Relaxed structures: Pm-3m BaMoO3(100) on Fm-3m Au(110)

3 cells of BaMoO3(100) on 4 of Au(110), with [011] along [1-10]; the film is strained by +2.0% and −3.8% in the plane and +0.9% along its normal. The learned potential PET-MAD placed the film on the substrate, for up to three pairs of terminations. DFT then relaxed up to 6 Å on each side of the interface, with the rest of the substrate held and the rest of the film rigid, and the same atoms of each slab alone.

The interface (32 Au, 9 Ba, 9 Mo and 27 O atoms), relaxed in r2SCAN+rVV10:
77
Lattice="-5.8147 0 0 -2.9074 -8.2232 0 0 0 38.4" pbc="T T F"
Au -7.262 -6.171 7.601
Au -4.355 -6.171 7.601
Au -4.355 -2.059 7.601
Au -1.447 -2.059 7.601
Au -5.81 -4.115 8.86
Au -2.903 -4.115 8.86
Au -5.81 -0.004 8.86
Au -2.903 -0.004 8.86
Au -7.264 -6.169 10.444
Au -4.357 -6.169 10.444
Au -4.357 -2.057 10.444
Au -1.45 -2.057 10.444
Au -5.813 -4.111 11.858
Au -2.906 -4.111 11.858
Au -5.813 0.001 11.858
Au -2.906 0.001 11.858
Au -7.273 -6.165 13.363
Au -4.367 -6.162 13.362
Au -4.366 -2.058 13.362
Au -1.459 -2.054 13.363
Au -5.825 -8.222 14.747
Au -2.918 -8.22 14.747
Au -5.83 -4.109 14.755
Au -2.915 -4.108 14.754
Au -4.389 -6.167 16.331
Au -4.389 -2.048 16.333
Au -7.296 -6.149 16.358
Au -1.481 -2.066 16.36
Au -5.846 -8.219 17.606
Au -2.939 -8.217 17.608
Au -5.821 -4.108 17.628
Au -2.963 -4.108 17.625
Ba -4.405 -6.799 20.355
Ba -4.403 -1.404 20.357
Ba -1.5 -4.101 20.564
O -7.321 -6.843 20.756
O -4.413 -4.101 20.769
O -1.51 -1.361 20.756
O -5.867 -8.213 22.682
O -2.96 -8.213 22.68
Mo -7.321 -6.856 22.652
O -5.869 -5.474 22.69
O -2.959 -5.474 22.692
Mo -4.413 -4.101 22.672
O -5.868 -2.728 22.691
O -2.958 -2.729 22.69
Mo -1.506 -1.347 22.652
O -7.321 -6.847 24.728
Ba -4.414 -6.844 24.683
O -4.413 -4.102 24.732
Ba -1.506 -4.101 24.69
Ba -4.413 -1.359 24.683
O -1.506 -1.356 24.728
O -5.867 -8.212 26.725
O -2.959 -8.214 26.727
Mo -7.321 -6.843 26.71
O -5.866 -5.473 26.727
O -2.959 -5.471 26.725
Mo -4.413 -4.102 26.71
O -5.867 -2.73 26.725
O -2.959 -2.732 26.727
Mo -1.506 -1.361 26.71
O -7.319 -6.845 28.761
Ba -4.414 -6.843 28.815
O -4.412 -4.104 28.761
Ba -1.506 -4.102 28.815
Ba -4.414 -1.361 28.815
O -1.504 -1.363 28.761
Mo -7.317 -6.842 30.705
Mo -4.409 -4.101 30.705
Mo -1.502 -1.36 30.705
O -5.866 -8.212 30.792
O -2.96 -8.215 30.791
O -5.867 -5.474 30.791
O -2.958 -5.471 30.792
O -5.866 -2.73 30.792
O -2.96 -2.733 30.791

The strained slab of Pm-3m BaMoO3(100) alone (9 Ba, 9 Mo and 27 O atoms), relaxed in r2SCAN+rVV10:
45
Lattice="-5.8147 0 0 -2.9074 -8.2232 0 0 0 24" pbc="T T F"
O -7.326 -6.842 6.929
O -4.419 -4.101 6.929
O -1.512 -1.36 6.929
Ba -4.417 -6.841 6.98
Ba -1.509 -4.1 6.981
Ba -4.417 -1.359 6.981
O -2.965 -8.213 8.945
O -5.872 -5.471 8.945
O -2.965 -2.73 8.945
O -5.872 -8.212 8.951
Mo -7.326 -6.841 8.95
O -2.965 -5.471 8.951
Mo -4.419 -4.101 8.95
O -5.872 -2.73 8.951
Mo -1.512 -1.359 8.95
O -7.326 -6.841 11.02
Ba -4.419 -6.841 11
O -4.419 -4.1 11.02
Ba -1.512 -4.1 11.001
Ba -4.419 -1.359 11.001
O -1.512 -1.359 11.02
O -5.872 -8.211 13.011
O -2.965 -8.212 13.012
Mo -7.327 -6.841 12.996
O -5.872 -5.471 13.012
O -2.965 -5.47 13.011
Mo -4.419 -4.1 12.996
O -5.872 -2.729 13.011
O -2.965 -2.73 13.012
Mo -1.512 -1.359 12.996
O -7.324 -6.844 15.047
O -4.417 -4.103 15.047
O -1.51 -1.362 15.047
Ba -4.419 -6.841 15.101
Ba -1.512 -4.1 15.101
Ba -4.419 -1.359 15.101
Mo -7.322 -6.84 16.991
Mo -4.415 -4.099 16.991
Mo -1.508 -1.358 16.991
O -5.871 -8.211 17.077
O -2.966 -8.213 17.076
O -5.873 -5.472 17.076
O -2.964 -5.469 17.077
O -5.871 -2.728 17.077
O -2.966 -2.731 17.076

The interface (32 Au, 9 Ba, 9 Mo and 27 O atoms), relaxed in r2SCAN+rVV10:
77
Lattice="-5.8147 0 0 -2.9074 -8.2232 0 0 0 35.84" pbc="T T F"
Au -7.262 -6.171 6.542
Au -4.355 -6.171 6.542
Au -4.355 -2.059 6.542
Au -1.447 -2.059 6.542
Au -5.81 -4.115 7.801
Au -2.903 -4.115 7.801
Au -5.81 -0.004 7.801
Au -2.903 -0.004 7.801
Au -7.264 -6.169 9.385
Au -4.357 -6.169 9.385
Au -4.357 -2.057 9.385
Au -1.45 -2.057 9.385
Au -5.813 -4.111 10.799
Au -2.906 -4.111 10.799
Au -5.813 0.001 10.799
Au -2.906 0.001 10.799
Au -7.261 -6.185 12.295
Au -4.366 -6.183 12.292
Au -4.369 -2.039 12.294
Au -1.447 -2.041 12.29
Au -2.909 -8.208 13.739
Au -5.815 -4.116 13.686
Au -2.908 -4.114 13.657
Au -2.906 -0.019 13.736
Au -7.291 -6.196 15.272
Au -4.344 -6.198 15.274
Au -4.341 -2.041 15.266
Au -1.474 -2.039 15.268
Au -5.817 -4.116 16.497
Au -2.91 -4.119 16.462
Au -5.819 -8.109 16.629
Au -5.815 -0.139 16.635
Mo -5.82 -6.877 19.136
O -7.266 -5.527 19.108
O -4.38 -5.527 19.098
Mo -2.914 -4.151 19.076
O -4.379 -2.772 19.112
O -1.448 -2.771 19.101
Mo -5.823 -1.421 19.138
O -4.368 -0.038 19.247
O -1.46 -0.038 19.256
Ba -5.822 -4.149 21.049
Ba -2.913 -6.879 21.055
Ba -2.915 -1.42 21.053
O -5.821 -6.871 21.173
O -2.914 -4.15 21.183
O -5.823 -1.427 21.172
Mo -5.821 -6.893 23.163
O -7.275 -5.519 23.176
O -4.369 -5.518 23.174
Mo -2.914 -4.149 23.16
O -4.369 -2.78 23.176
O -1.46 -2.78 23.174
Mo -5.822 -1.406 23.164
O -4.368 -0.038 23.168
O -1.461 -0.038 23.171
O -5.82 -6.889 25.167
Ba -2.917 -6.891 25.17
Ba -5.824 -4.15 25.17
O -2.913 -4.148 25.167
O -5.82 -1.407 25.167
Ba -2.917 -1.409 25.17
Mo -5.82 -6.892 27.215
O -7.274 -5.523 27.235
O -4.367 -5.52 27.235
Mo -2.913 -4.151 27.215
O -4.367 -2.782 27.235
O -1.46 -2.779 27.235
Mo -5.82 -1.41 27.215
O -4.367 -0.038 27.235
O -1.46 -0.041 27.235
O -5.822 -6.894 29.241
Ba -2.911 -6.89 29.18
O -2.914 -4.152 29.241
Ba -5.818 -4.149 29.18
O -5.822 -1.411 29.241
Ba -2.911 -1.408 29.18

The strained slab of Pm-3m BaMoO3(100) alone (9 Ba, 9 Mo and 27 O atoms), relaxed in r2SCAN+rVV10:
45
Lattice="-5.8147 0 0 -2.9074 -8.2232 0 0 0 24" pbc="T T F"
Mo -5.823 -6.896 7.035
O -7.275 -5.525 6.964
O -4.368 -5.526 6.951
Mo -2.915 -4.155 7.035
O -4.368 -2.784 6.964
O -1.461 -2.785 6.951
Mo -5.823 -1.414 7.035
O -4.368 -0.044 6.951
O -1.461 -0.043 6.964
Ba -2.915 -6.896 8.908
Ba -5.822 -4.155 8.909
Ba -2.914 -1.413 8.908
O -5.822 -6.896 8.998
O -2.914 -4.154 8.998
O -5.822 -1.413 8.998
Mo -5.822 -6.896 11.018
O -7.276 -5.526 11.005
O -4.368 -5.525 11.004
Mo -2.914 -4.154 11.018
O -4.368 -2.784 11.006
O -1.461 -2.784 11.004
Mo -5.822 -1.413 11.018
O -4.368 -0.043 11.004
O -1.461 -0.043 11.006
O -5.821 -6.894 13.002
Ba -2.917 -6.897 13.006
Ba -5.824 -4.156 13.006
O -2.913 -4.153 13.002
O -5.821 -1.412 13.002
Ba -2.917 -1.415 13.006
Mo -5.821 -6.897 15.051
O -7.275 -5.528 15.07
O -4.367 -5.526 15.071
Mo -2.913 -4.156 15.051
O -4.367 -2.787 15.07
O -1.46 -2.785 15.071
Mo -5.821 -1.415 15.051
O -4.367 -0.043 15.071
O -1.46 -0.046 15.07
Ba -2.911 -6.896 17.016
Ba -5.818 -4.155 17.016
Ba -2.911 -1.414 17.016
O -5.822 -6.899 17.077
O -2.915 -4.158 17.077
O -5.822 -1.417 17.077
